Relaxed structures from a DFT study of gaseous CoBr(CO); name: bromo(carbonyl)cobalt

They can include metastable forms and fragments. An ion may have rearranged or come apart. Learned potentials proposed many of the starting structures.

The neutral form of CoBr(CO) (1 Br, 1 C, 1 Co and 1 O atoms, triplet), relaxed in ωB97X-D3(BJ):
4
pbc="F F F"
Co 0.404 -0.427 0.216
Br 1.878 -1.99 0.977
C -0.776 0.821 -0.403
O -1.506 1.595 -0.79

The cation of CoBr(CO) (1 Br, 1 C, 1 Co and 1 O atoms, charge +1, quartet), relaxed in ωB97X-D3(BJ):
4
pbc="F F F"
Co 0.497 -0.515 0.285
Br 1.914 -2.006 1.032
C -0.846 0.886 -0.459
O -1.565 1.635 -0.858

The anion of CoBr(CO) (1 Br, 1 C, 1 Co and 1 O atoms, charge -1, doublet), relaxed in ωB97X-D3(BJ):
4
pbc="F F F"
Co 0.357 -0.379 0.193
Br 1.839 -1.971 0.998
C -0.722 0.775 -0.393
O -1.475 1.575 -0.799
